Relaxed structures from a DFT study of the asymmetric 43° grain boundary (-6 4 2 11)/(3 -2 -1 -1) in hcp Ru

They can include metastable forms and reference structures, such as a clean host or a free molecule. Learned potentials proposed many of the starting structures, and made any amorphous part.

A form of the boundary (Ru220), relaxed in r2SCAN:
220
Lattice="7.1544 0 0.0014 0.511 13.0003 -0.0035 -1.7861 -6.0066 32.5915" pbc="T T T"
Ru 5.617 7.991 0.128
Ru 3.578 11.187 0.173
Ru 6.644 1.156 0.418
Ru 4.599 4.343 0.462
Ru 1.024 7.312 0.697
Ru 6.131 10.505 0.745
Ru 2.044 0.478 0.993
Ru 7.154 3.676 1.036
Ru 3.58 6.65 1.285
Ru 1.534 9.847 1.338
Ru 4.606 -0.187 1.575
Ru 2.556 3.003 1.625
Ru 6.134 5.978 1.862
Ru 4.088 9.174 1.921
Ru 5.112 2.337 2.212
Ru 0.504 12.157 2.154
Ru 1.535 5.307 2.443
Ru 6.645 8.523 2.502
Ru 3.079 11.474 2.74
Ru 0.513 1.667 2.789
Ru 4.091 4.642 3.038
Ru 2.048 7.835 3.069
Ru 5.611 10.819 3.328
Ru 3.084 1.004 3.375
Ru 6.638 3.976 3.602
Ru 4.603 7.18 3.674
Ru 1.031 10.143 3.905
Ru 5.622 0.333 3.969
Ru 2.064 3.295 4.189
Ru 7.148 6.49 4.221
Ru 1.031 -0.339 4.484
Ru 3.57 9.489 4.502
Ru 4.613 2.632 4.791
Ru 2.566 5.849 4.816
Ru 6.128 8.808 5.066
Ru 4.093 12.005 5.177
Ru 0.02 1.974 5.4
Ru 5.095 5.154 5.427
Ru 1.502 8.143 5.616
Ru 6.65 11.305 5.668
Ru 2.523 1.3 5.936
Ru 0.551 4.511 5.933
Ru 4.122 7.469 6.274
Ru 2.058 10.656 6.306
Ru 5.167 0.59 6.593
Ru 3.061 3.798 6.583
Ru 6.584 6.829 6.764
Ru 4.593 10.007 6.886
Ru 0.477 -0.05 6.966
Ru 5.652 3.146 7.187
Ru 2.12 6.072 7.379
Ru 0.033 9.264 7.498
Ru 3.094 -0.694 7.805
Ru 0.991 2.419 7.913
Ru 2.521 8.673 7.891
Ru 4.549 5.49 8.027
Ru 3.651 1.864 8.122
Ru 5.744 -1.508 8.272
Ru 0.093 4.863 8.365
Ru 5.158 7.977 8.85
Ru 0.576 7.272 8.978
Ru 5.958 1.537 9.232
Ru 2.645 4.021 9.188
Ru 0.673 -0.317 9.321
Ru 3.814 10.274 9.403
Ru 4.656 -0.558 10.21
Ru 2.764 8.002 10.243
Ru 1.18 10.151 10.153
Ru 2.985 1.46 10.335
Ru 0.111 3.521 10.254
Ru 5.734 5.801 10.301
Ru 4.679 3.457 10.929
Ru 2.221 -0.914 11.108
Ru 5.739 9.997 11.053
Ru 3.228 5.622 11.176
Ru 0.077 7.907 11.16
Ru 0.653 1.253 11.285
Ru -0.409 -1.053 11.828
Ru 2.127 3.322 11.885
Ru 4.728 7.662 11.861
Ru 5.217 1.141 12.002
Ru 0.62 5.445 12.04
Ru 3.199 9.745 12.036
Ru 4.251 -1.208 12.748
Ru -0.416 3.142 12.785
Ru 5.228 5.271 12.828
Ru 2.134 7.457 12.759
Ru 0.664 9.641 12.905
Ru 2.692 0.937 12.96
Ru 1.677 -1.369 13.623
Ru 4.216 2.966 13.596
Ru 2.682 5.1 13.743
Ru 6.777 7.29 13.658
Ru 5.256 9.429 13.735
Ru 0.118 0.755 13.762
Ru 6.27 -1.554 14.483
Ru 1.653 2.786 14.501
Ru 4.226 7.117 14.466
Ru 4.739 0.591 14.631
Ru 0.136 4.918 14.619
Ru 2.688 9.255 14.63
Ru 3.709 -1.731 15.353
Ru 6.266 2.603 15.361
Ru 1.665 6.935 15.358
Ru 2.172 0.405 15.514
Ru 4.73 4.737 15.494
Ru 0.138 9.081 15.508
Ru 1.153 -1.909 16.244
Ru 3.707 2.424 16.221
Ru 6.264 6.761 16.205
Ru 4.733 8.893 16.346
Ru -0.379 0.223 16.385
Ru 2.179 4.56 16.369
Ru 5.747 -2.096 17.082
Ru 1.156 2.248 17.096
Ru 3.714 6.58 17.077
Ru 4.221 0.049 17.232
Ru -0.381 4.382 17.229
Ru 2.177 8.716 17.237
Ru 3.197 -2.27 17.961
Ru 5.75 2.066 17.971
Ru 1.147 6.393 17.959
Ru 1.659 -0.132 18.125
Ru 4.233 4.199 18.089
Ru -0.384 8.539 18.107
Ru 3.204 1.884 18.847
Ru 5.768 6.23 18.828
Ru 0.63 -2.445 18.855
Ru -0.891 -0.306 18.932
Ru 1.67 4.018 18.994
Ru 4.208 8.354 18.967
Ru 3.193 6.047 19.63
Ru 5.222 -2.657 19.685
Ru 3.752 -0.472 19.832
Ru 0.658 1.714 19.762
Ru 6.302 3.843 19.805
Ru 1.634 8.193 19.842
Ru 5.265 1.54 20.55
Ru 2.686 -2.761 20.554
Ru 0.668 5.844 20.588
Ru 1.158 -0.678 20.729
Ru 3.759 3.663 20.705
Ru 6.294 8.038 20.762
Ru 5.232 5.732 21.305
Ru 5.808 -0.922 21.43
Ru 2.658 1.362 21.414
Ru 0.146 -3.012 21.537
Ru 3.665 7.898 21.482
Ru 1.207 3.528 21.661
Ru 3.122 -1.018 22.347
Ru 0.151 1.183 22.289
Ru 5.774 3.464 22.336
Ru 2.9 5.525 22.255
Ru 4.706 -3.166 22.437
Ru 1.23 7.543 22.38
Ru 2.071 -3.29 23.187
Ru 5.212 7.301 23.269
Ru 3.24 2.963 23.402
Ru -0.073 5.448 23.359
Ru 5.31 -0.287 23.613
Ru 0.728 -0.992 23.74
Ru 5.793 2.122 24.225
Ru 0.142 8.493 24.318
Ru 2.235 5.121 24.469
Ru 1.336 1.495 24.563
Ru 3.364 -1.689 24.699
Ru 4.895 4.565 24.677
Ru 2.792 7.678 24.785
Ru 5.853 -2.279 25.092
Ru 3.765 0.913 25.212
Ru 0.234 3.839 25.403
Ru 5.408 7.034 25.624
Ru 1.293 -3.022 25.704
Ru -0.699 0.155 25.826
Ru 2.825 3.186 26.007
Ru 0.719 6.395 25.997
Ru 3.828 -3.671 26.285
Ru 1.763 -0.485 26.316
Ru 5.334 2.474 26.657
Ru 3.362 5.684 26.655
Ru -0.765 -4.321 26.922
Ru 4.383 -1.158 26.974
Ru 0.791 1.831 27.163
Ru 5.865 5.01 27.191
Ru 1.793 -5.021 27.413
Ru -0.242 -1.823 27.525
Ru 3.319 1.136 27.774
Ru 1.273 4.352 27.799
Ru 2.315 -2.504 28.089
Ru 4.854 7.324 28.106
Ru -1.262 0.495 28.369
Ru 3.821 3.69 28.402
Ru 0.264 6.651 28.622
Ru 4.855 -3.158 28.686
Ru 1.282 -0.195 28.916
Ru -0.752 3.009 28.988
Ru 2.802 5.98 29.215
Ru 0.274 -3.834 29.262
Ru 3.838 -0.85 29.521
Ru 1.794 2.342 29.552
Ru 5.373 5.318 29.801
Ru 2.807 -4.489 29.85
Ru -0.76 -1.539 30.089
Ru 4.35 1.678 30.147
Ru 5.382 -5.172 30.436
Ru 0.773 4.648 30.379
Ru 1.798 -2.19 30.669
Ru -0.248 1.006 30.729
Ru 3.329 3.982 30.965
Ru 1.279 7.172 31.015
Ru 4.352 -2.862 31.252
Ru 2.306 0.334 31.305
Ru -1.269 3.309 31.554
Ru 3.841 6.506 31.597
Ru -0.245 -3.52 31.845
Ru 4.861 -0.328 31.893
Ru 1.287 2.641 32.128
Ru -0.759 5.829 32.173
Ru 2.307 -4.203 32.417
Ru 0.268 -1.006 32.463

A form of the boundary (Ru220), relaxed in r2SCAN:
220
Lattice="7.1544 0 0.0056 0.511 13.0003 0.0041 1.7604 2.5094 32.5573" pbc="T T T"
Ru 5.619 7.988 0.125
Ru 3.579 11.18 0.178
Ru 6.644 1.148 0.409
Ru 4.599 4.343 0.454
Ru 1.021 7.318 0.706
Ru 6.131 10.511 0.75
Ru 2.049 0.475 1
Ru 7.154 3.671 1.033
Ru 3.58 6.647 1.275
Ru 1.533 9.845 1.339
Ru 2.557 2.994 1.625
Ru 5.113 12.817 1.573
Ru 6.133 5.984 1.861
Ru 4.088 9.171 1.919
Ru 5.111 2.343 2.193
Ru 7.668 12.144 2.155
Ru 1.541 5.304 2.444
Ru 6.645 8.515 2.502
Ru 0.518 1.667 2.79
Ru 3.071 11.476 2.761
Ru 4.079 4.647 3.023
Ru 2.057 7.842 3.078
Ru 5.604 10.818 3.319
Ru 3.071 1.001 3.396
Ru 6.655 3.968 3.601
Ru 4.591 7.178 3.657
Ru 5.619 0.336 3.939
Ru 1.046 10.139 3.912
Ru 2.056 3.304 4.206
Ru 7.156 6.495 4.227
Ru 3.57 9.484 4.521
Ru 1.549 12.657 4.541
Ru 4.609 2.641 4.747
Ru 2.559 5.833 4.843
Ru 6.127 8.819 5.084
Ru 4.077 11.987 5.172
Ru 5.123 5.149 5.332
Ru 7.178 1.961 5.359
Ru 1.499 8.133 5.597
Ru 6.66 11.347 5.623
Ru 2.558 1.27 6.022
Ru 0.514 4.516 6.006
Ru 4.154 7.422 6.236
Ru 2.058 10.653 6.395
Ru 5.097 0.652 6.487
Ru 3.102 3.778 6.597
Ru 6.582 6.836 6.751
Ru 4.55 9.947 6.944
Ru 5.647 3.194 7.085
Ru 0.979 12.99 7.101
Ru 2.065 6.003 7.442
Ru 7.175 9.337 7.466
Ru 0.986 2.523 7.735
Ru 2.577 8.476 7.837
Ru 3.598 12.306 7.846
Ru 4.607 5.427 7.877
Ru 6.144 11.602 8.061
Ru 3.686 1.781 8.384
Ru 7.128 4.936 8.54
Ru 6.085 1.381 8.791
Ru 7.658 7.371 8.993
Ru 5.085 8.237 9.06
Ru 2.568 3.952 9.245
Ru 2.301 10.472 9.206
Ru 7.869 12.411 9.672
Ru 1.877 1.377 10.062
Ru 4.261 5.865 10.137
Ru 6.752 10.073 10.119
Ru 5.159 12.351 10.229
Ru 7.304 3.298 10.286
Ru 2.714 7.973 10.303
Ru 4.688 3.373 10.976
Ru 1.641 5.628 10.966
Ru 4.237 9.96 10.958
Ru 6.227 1.2 11.21
Ru 2.749 12.074 11.226
Ru 7.255 7.742 11.274
Ru 6.22 5.365 11.794
Ru 1.642 9.765 11.844
Ru 3.704 1.102 11.917
Ru 2.171 3.191 11.936
Ru 4.751 7.569 11.978
Ru 7.263 11.845 12.114
Ru 3.674 5.218 12.655
Ru 6.257 9.567 12.767
Ru 1.641 13.904 12.757
Ru 6.766 3.049 12.888
Ru 2.162 7.381 12.881
Ru 4.759 11.706 12.9
Ru 1.16 5.062 13.547
Ru 3.708 9.403 13.576
Ru 4.223 2.882 13.71
Ru 6.259 13.717 13.686
Ru 6.767 7.186 13.771
Ru 2.172 11.525 13.752
Ru 5.748 4.889 14.43
Ru 1.154 9.21 14.482
Ru 3.714 13.551 14.468
Ru 1.661 2.692 14.588
Ru 4.221 7.024 14.584
Ru 6.776 11.337 14.676
Ru 3.191 4.712 15.298
Ru 5.743 9.031 15.355
Ru 8.303 13.369 15.357
Ru 6.254 2.524 15.489
Ru 1.663 6.838 15.473
Ru 4.221 11.164 15.5
Ru 7.784 4.531 16.177
Ru 3.2 8.859 16.2
Ru 5.744 13.184 16.242
Ru 3.708 2.335 16.313
Ru 6.252 6.66 16.355
Ru 1.667 10.988 16.378
Ru 5.23 4.355 17.055
Ru 7.788 8.681 17.082
Ru 3.198 12.995 17.066
Ru 1.148 2.15 17.198
Ru 3.708 6.488 17.2
Ru 6.261 10.807 17.257
Ru 2.675 4.182 17.88
Ru 5.231 8.495 17.972
Ru 7.791 12.827 17.967
Ru 5.738 1.968 18.087
Ru 8.298 6.309 18.073
Ru 3.704 10.63 18.126
Ru 7.279 3.994 18.803
Ru 2.684 8.333 18.785
Ru 5.228 12.637 18.845
Ru 3.193 1.802 18.869
Ru 5.743 6.116 18.979
Ru 8.291 10.457 19.009
Ru 4.692 3.813 19.655
Ru 7.289 8.138 19.674
Ru 2.685 12.47 19.667
Ru 7.81 1.615 19.798
Ru 3.194 5.952 19.788
Ru 5.777 10.301 19.9
Ru 2.189 3.674 20.442
Ru 4.701 7.95 20.577
Ru 7.281 12.328 20.619
Ru 5.748 14.417 20.638
Ru 7.81 5.754 20.711
Ru 3.232 10.154 20.761
Ru 6.702 3.445 21.329
Ru 2.196 7.777 21.281
Ru 3.224 14.32 21.345
Ru 5.214 5.559 21.597
Ru 7.811 9.891 21.589
Ru 4.763 12.146 21.579
Ru 4.292 3.168 22.326
Ru 6.737 7.546 22.252
Ru 2.147 12.221 22.269
Ru 2.699 5.446 22.436
Ru 5.191 9.654 22.418
Ru 7.575 14.142 22.493
Ru 1.582 3.108 22.883
Ru 7.15 5.047 23.35
Ru 6.883 11.567 23.31
Ru 4.366 7.282 23.495
Ru 1.793 8.148 23.562
Ru 3.367 14.138 23.764
Ru 2.324 10.583 24.015
Ru 5.766 13.738 24.171
Ru 3.307 3.917 24.495
Ru 5.853 3.213 24.709
Ru 6.875 7.043 24.718
Ru 4.844 10.092 24.678
Ru 8.465 12.996 24.82
Ru 2.276 6.182 25.089
Ru 7.386 9.516 25.113
Ru 8.472 2.529 25.454
Ru 3.805 12.325 25.47
Ru 4.901 5.572 25.611
Ru 2.869 8.683 25.805
Ru 6.35 11.741 25.958
Ru 4.354 14.867 26.068
Ru 7.393 4.866 26.161
Ru 5.298 8.097 26.319
Ru 8.938 11.003 26.549
Ru 6.894 14.249 26.533
Ru 2.791 4.173 26.932
Ru 7.952 7.386 26.958
Ru 4.328 10.37 27.223
Ru 2.274 13.558 27.196
Ru 5.374 3.532 27.383
Ru 3.325 6.7 27.471
Ru 6.893 9.686 27.712
Ru 4.842 12.878 27.809
Ru 7.903 2.862 28.014
Ru 5.881 6.035 28.034
Ru 2.295 9.024 28.329
Ru 7.396 12.215 28.35
Ru 8.406 5.38 28.643
Ru 3.832 15.183 28.616
Ru 4.86 8.341 28.898
Ru 2.796 11.551 28.955
Ru 3.847 4.701 29.236
Ru 6.38 14.518 29.16
Ru 7.394 7.677 29.477
Ru 5.372 10.872 29.532
Ru 6.38 4.043 29.794
Ru 8.933 13.852 29.765
Ru 2.807 7.004 30.053
Ru 7.91 10.215 30.111
Ru 1.783 3.375 30.4
Ru 4.34 13.176 30.362
Ru 5.363 6.348 30.636
Ru 3.319 9.535 30.694
Ru 6.894 12.525 30.93
Ru 4.339 2.702 30.983
Ru 7.919 5.674 31.216
Ru 5.872 8.872 31.28
Ru 2.297 11.848 31.522
Ru 7.402 15.044 31.555
Ru 3.32 5.008 31.806
Ru 8.43 8.201 31.849
Ru 4.852 11.176 32.101
Ru 2.807 14.371 32.146
Ru 5.872 4.339 32.378
Ru 3.833 7.532 32.431

A form of the boundary (Ru216), relaxed in r2SCAN:
216
Lattice="7.1544 0 0.0067 0.511 13.0003 0.007 0.8931 2.6109 31.973" pbc="T T T"
Ru 5.368 1.487 0.135
Ru 3.324 4.682 0.17
Ru 6.899 7.645 0.414
Ru 4.854 10.844 0.459
Ru 0.769 0.816 0.699
Ru 5.878 4.006 0.754
Ru 2.299 6.985 0.992
Ru 7.405 10.166 1.045
Ru 3.321 0.148 1.281
Ru 1.279 3.343 1.335
Ru 4.862 6.309 1.574
Ru 2.807 9.507 1.615
Ru 3.836 2.676 1.915
Ru 6.396 12.474 1.863
Ru 7.414 5.644 2.16
Ru 5.368 8.835 2.21
Ru 1.778 11.82 2.438
Ru 6.4 2.011 2.511
Ru 2.805 4.982 2.73
Ru 0.768 8.177 2.805
Ru 4.357 11.134 3.021
Ru 1.789 1.334 3.072
Ru 5.383 4.311 3.334
Ru 3.319 7.504 3.362
Ru 6.895 10.472 3.626
Ru 4.359 0.681 3.663
Ru 0.777 3.643 3.914
Ru 5.884 6.844 3.97
Ru 2.304 9.806 4.19
Ru 7.412 12.999 4.264
Ru 3.33 2.982 4.477
Ru 1.267 6.157 4.557
Ru 2.818 12.32 4.734
Ru 4.846 9.146 4.777
Ru 5.902 2.312 5.088
Ru 3.846 5.518 5.06
Ru 7.418 8.443 5.4
Ru 5.363 11.669 5.433
Ru 1.298 1.659 5.687
Ru 6.399 4.836 5.725
Ru 2.762 7.802 5.923
Ru 0.773 10.938 5.992
Ru 3.79 0.962 6.181
Ru 1.804 4.155 6.309
Ru 5.411 7.123 6.577
Ru 3.33 10.319 6.57
Ru 4.319 3.479 6.829
Ru 6.954 13.261 6.865
Ru 0.755 6.46 7.176
Ru 5.826 9.652 7.151
Ru 2.273 12.621 7.202
Ru 6.975 2.874 7.476
Ru 3.438 5.746 7.576
Ru 1.311 8.884 7.899
Ru 4.857 12.043 8.005
Ru 2.195 2.128 8.147
Ru 3.809 8.337 8.127
Ru 5.807 5.146 8.307
Ru 4.907 1.569 8.359
Ru 7.429 11.122 8.573
Ru 6.355 7.784 9.124
Ru 3.768 3.816 9.384
Ru 7.166 1.362 9.456
Ru 2.069 5.982 9.508
Ru 2.28 12.527 9.521
Ru 4.945 10.097 9.614
Ru 1.197 3.561 10.185
Ru 2.276 10.068 10.345
Ru 3.777 7.879 10.439
Ru 6.275 12.32 10.369
Ru 4.094 1.346 10.524
Ru 6.87 5.678 10.472
Ru 5.774 3.367 11.039
Ru 1.193 7.749 11.119
Ru 6.882 9.877 11.203
Ru 4.277 5.515 11.279
Ru 3.848 11.985 11.271
Ru 1.758 1.204 11.413
Ru 3.23 3.223 12.006
Ru 5.817 7.553 11.951
Ru 1.215 11.861 11.983
Ru 6.319 1.048 12.133
Ru 1.727 5.345 12.126
Ru 4.317 9.659 12.211
Ru 0.69 3.067 12.854
Ru 3.243 7.362 12.916
Ru 5.886 11.691 12.897
Ru 6.314 5.175 12.968
Ru 1.762 9.517 13.002
Ru 4.309 13.828 13.103
Ru 5.314 2.871 13.708
Ru 0.718 7.191 13.717
Ru 3.286 11.516 13.775
Ru 3.777 5.001 13.871
Ru 6.362 9.319 13.868
Ru 1.733 13.665 13.891
Ru 2.746 2.691 14.618
Ru 5.317 7.015 14.589
Ru 7.891 11.34 14.62
Ru 1.216 4.823 14.752
Ru 3.787 9.149 14.781
Ru 6.354 13.488 14.76
Ru 7.355 2.512 15.456
Ru 2.753 6.834 15.491
Ru 5.329 11.163 15.49
Ru 5.818 4.643 15.599
Ru 1.239 8.969 15.63
Ru 3.786 13.299 15.651
Ru 4.803 2.329 16.32
Ru 7.35 6.658 16.341
Ru 2.77 10.984 16.372
Ru 3.26 4.465 16.481
Ru 5.835 8.794 16.48
Ru 1.233 13.116 16.514
Ru 2.234 2.139 17.211
Ru 4.802 6.479 17.189
Ru 7.373 10.804 17.219
Ru 0.697 4.288 17.35
Ru 3.271 8.612 17.382
Ru 5.842 12.936 17.353
Ru 6.855 1.962 18.08
Ru 2.226 6.309 18.102
Ru 4.811 10.626 18.099
Ru 5.303 4.112 18.196
Ru 7.871 8.436 18.254
Ru 3.274 12.756 18.263
Ru 4.279 1.799 18.868
Ru 6.827 6.111 18.968
Ru 2.275 10.452 19.003
Ru 2.703 3.936 19.074
Ru 5.346 8.265 19.055
Ru 7.898 12.56 19.117
Ru 4.271 5.968 19.76
Ru 6.861 10.283 19.845
Ru 2.269 14.58 19.838
Ru 7.373 3.766 19.988
Ru 2.772 8.074 20.02
Ru 5.359 12.405 19.965
Ru 6.83 14.424 20.558
Ru 4.74 3.642 20.7
Ru 4.312 10.113 20.692
Ru 1.706 5.75 20.768
Ru 7.395 7.879 20.852
Ru 2.814 12.261 20.931
Ru 4.494 14.282 21.447
Ru 4.812 7.749 21.532
Ru 1.718 9.95 21.499
Ru 2.314 3.308 21.602
Ru 6.312 5.56 21.626
Ru 7.392 12.066 21.786
Ru 6.308 3.1 22.45
Ru 3.643 5.53 22.357
Ru 6.52 9.645 22.463
Ru 1.422 14.265 22.515
Ru 4.821 11.812 22.587
Ru 2.233 7.843 22.847
Ru 1.159 4.505 23.397
Ru 3.681 14.058 23.612
Ru 2.781 10.481 23.663
Ru 4.78 7.29 23.844
Ru 6.394 13.499 23.824
Ru 3.731 3.585 23.966
Ru 7.278 6.743 24.072
Ru 5.151 9.882 24.395
Ru 1.613 12.754 24.495
Ru 6.316 3.006 24.769
Ru 2.763 5.975 24.82
Ru 7.833 9.167 24.795
Ru 1.634 2.366 25.105
Ru 4.269 12.148 25.142
Ru 5.258 5.308 25.4
Ru 3.177 8.504 25.394
Ru 6.784 11.473 25.661
Ru 4.798 14.665 25.79
Ru 7.815 4.689 25.979
Ru 5.827 7.826 26.048
Ru 2.189 10.791 26.246
Ru 7.29 13.968 26.284
Ru 3.225 3.959 26.538
Ru 1.17 7.184 26.571
Ru 4.743 10.11 26.911
Ru 2.686 13.316 26.883
Ru 5.77 3.307 27.237
Ru 3.742 6.481 27.194
Ru 7.321 9.471 27.413
Ru 5.259 12.645 27.494
Ru 1.177 2.628 27.707
Ru 6.284 5.822 27.781
Ru 2.704 8.783 28
Ru 7.812 11.984 28.057
Ru 1.693 5.155 28.344
Ru 4.229 14.947 28.307
Ru 5.27 8.123 28.609
Ru 3.205 11.316 28.636
Ru 4.232 4.493 28.95
Ru 6.799 14.294 28.899
Ru 7.821 7.45 29.166
Ru 5.783 10.645 29.241
Ru 6.81 3.807 29.533
Ru 2.188 13.617 29.46
Ru 3.221 6.792 29.761
Ru 1.174 9.983 29.811
Ru 2.193 3.153 30.108
Ru 4.752 12.952 30.056
Ru 5.781 6.12 30.356
Ru 3.726 9.318 30.397
Ru 7.31 12.285 30.636
Ru 5.267 15.479 30.689
Ru 1.183 5.461 30.926
Ru 6.289 8.642 30.979
Ru 2.71 11.621 31.217
Ru 7.82 14.811 31.272
Ru 3.735 4.784 31.512
Ru 1.689 7.983 31.556
Ru 5.264 10.945 31.8
Ru 3.22 14.14 31.836
